Relaxed structures: La0.5Y0.5Al0.5In0.5O3/LaAlO3 on NdGaO3(001)

Each layer is strained to the substrate's lattice, and an alloy is one ordered cell. In a superlattice, the layers' middles were held while the interfaces relaxed.

Bulk La0.5Y0.5Al0.5In0.5O3, strained in its (001) plane, started from a⁻a⁻c⁺ tilts (La0.5Y0.5Al0.5In0.5O3), relaxed in r2SCAN:
{"group": "P-1", "cell": {"a": 5.47, "b": 5.47, "c": 7.958, "alpha": 90.36, "beta": 91.05, "gamma": 90.0}, "sites": [["Al", "1b", 0, 0, 0.5], ["Al", "1e", 0.5, 0.5, 0], ["In", "1a", 0, 0, 0], ["In", "1h", 0.5, 0.5, 0.5], ["La", "2i", 0.4917, 0.9596, 0.7508], ["O", "2i", 0.0828, 0.9568, 0.2655], ["O", "2i", 0.1815, 0.71, 0.5557], ["O", "2i", 0.2212, 0.6912, 0.9383], ["O", "2i", 0.2776, 0.1933, 0.5457], ["O", "2i", 0.3066, 0.2251, 0.947], ["O", "2i", 0.3856, 0.4852, 0.2347], ["Y", "2i", 0.0187, 0.4506, 0.7452]]}

Bulk La0.5Y0.5Al0.5In0.5O3, strained in its (001) plane, started from a⁻a⁻c⁻ tilts (La0.5Y0.5Al0.5In0.5O3), relaxed in r2SCAN:
{"group": "P-1", "cell": {"a": 5.47, "b": 5.47, "c": 7.958, "alpha": 90.35, "beta": 91.05, "gamma": 90.0}, "sites": [["Al", "1b", 0, 0, 0.5], ["Al", "1e", 0.5, 0.5, 0], ["In", "1a", 0, 0, 0], ["In", "1h", 0.5, 0.5, 0.5], ["La", "2i", 0.4917, 0.9597, 0.7508], ["O", "2i", 0.0828, 0.9567, 0.2655], ["O", "2i", 0.1815, 0.71, 0.5557], ["O", "2i", 0.2212, 0.6912, 0.9383], ["O", "2i", 0.2776, 0.1933, 0.5457], ["O", "2i", 0.3066, 0.2252, 0.947], ["O", "2i", 0.3856, 0.4852, 0.2347], ["Y", "2i", 0.0187, 0.4506, 0.7452]]}

A superlattice of the two layers (18 Al, 6 In, 18 La, 72 O and 6 Y atoms), relaxed in r2SCAN:
120
Lattice="5.47 0 0 0 5.47 0 -0.4023 0.136 46.1348" pbc="T T T"
Al 2.683 2.708 0.082
In 5.462 5.412 0.126
O 3.773 1.207 0.397
O 4.26 3.714 0.49
O 2.104 2.815 1.952
La 2.73 5.262 2.02
Y 5.357 2.452 2.081
O 0.398 0.231 2.197
O 4.419 3.896 3.566
O 3.88 1.07 3.654
Al 5.39 0.016 4.025
In 2.674 2.761 4.028
O 0.909 1.613 4.448
O 1.438 4.434 4.383
Y -0.002 3.042 5.947
O 4.904 5.267 5.864
La 2.581 0.26 5.992
O 3.255 2.692 6.114
O 1.073 1.735 7.466
O 1.539 4.285 7.535
In 5.324 0.049 7.956
Al 2.589 2.784 7.956
O 3.639 1.284 8.378
O 4.105 3.833 8.447
O 1.929 2.877 9.824
La 2.597 5.311 9.939
Y 5.184 2.527 9.984
O 0.268 0.299 10.069
O 4.266 3.955 11.491
O 3.739 1.129 11.571
Al 5.251 0.074 11.934
In 2.516 2.809 11.934
O 1.292 4.489 12.298
O 0.765 1.663 12.378
O 4.763 5.319 13.8
La 2.434 0.307 13.93
Y 5.317 3.092 13.885
O 3.102 2.741 14.045
O 0.926 1.779 15.413
O 1.383 4.335 15.49
In 5.168 0.103 15.92
Al 2.433 2.835 15.913
O 3.483 1.338 16.349
O 3.943 3.889 16.427
O 1.758 2.925 17.772
La 2.433 5.362 17.907
O 0.094 0.356 18.036
Y 5.013 2.58 17.976
O 4.102 4.001 19.514
O 3.55 1.153 19.574
Al 5.098 0.135 19.925
In 2.315 2.842 19.864
O 1.138 4.559 20.235
O 0.565 1.739 20.326
O 4.703 5.428 21.832
La 2.314 0.277 21.9
O 2.839 2.849 21.928
Y 5.104 3.132 21.874
O 0.825 1.651 23.438
O 1.026 4.314 23.489
Al 5.041 0.168 23.71
Al 2.364 2.896 23.736
O 3.606 1.41 23.966
O 3.778 4.177 23.977
La 2.348 0.111 25.633
O -0.109 0.172 25.585
La 5.073 2.85 25.587
O 2.062 2.872 25.591
O 3.718 1.514 27.3
O 3.698 4.249 27.291
Al 5.083 0.136 27.466
Al 2.332 2.865 27.47
O 0.959 4.226 27.64
O 0.989 1.488 27.655
La 2.339 0.131 29.348
O 4.829 0.133 29.337
O 2.578 2.877 29.338
La 5.07 2.869 29.337
O 0.965 1.504 31.045
O 0.966 4.239 31.045
Al 5.068 0.136 31.209
Al 2.333 2.871 31.209
O 3.7 1.503 31.372
O 3.701 4.238 31.372
O -0.166 0.136 33.074
La 2.331 0.136 33.074
O 2.097 2.871 33.074
La 5.069 2.871 33.074
O 3.7 1.503 34.777
O 3.701 4.238 34.777
Al 5.068 0.136 34.94
Al 2.333 2.871 34.94
O 0.965 1.504 35.103
O 0.966 4.239 35.103
La 2.334 0.136 36.806
O 4.832 0.136 36.806
O 2.569 2.871 36.806
La 5.066 2.871 36.806
O 0.965 1.505 38.488
O 0.961 4.241 38.491
Al 5.067 0.14 38.655
Al 2.328 2.875 38.659
O 3.701 1.51 38.821
O 3.695 4.246 38.824
O -0.153 0.147 40.508
La 2.326 0.145 40.501
O 2.071 2.872 40.512
La 5.068 2.877 40.507
O 3.697 1.522 42.168
O 3.685 4.248 42.153
Al 5.044 0.147 42.343
Al 2.344 2.897 42.374
O 0.95 1.528 42.555
O 0.97 4.255 42.55
La 2.305 0.232 44.201
La 5.071 2.924 44.222
O 4.727 5.563 44.172
O 2.66 2.835 44.267
O 0.797 1.779 45.892
O 1.306 4.4 45.897
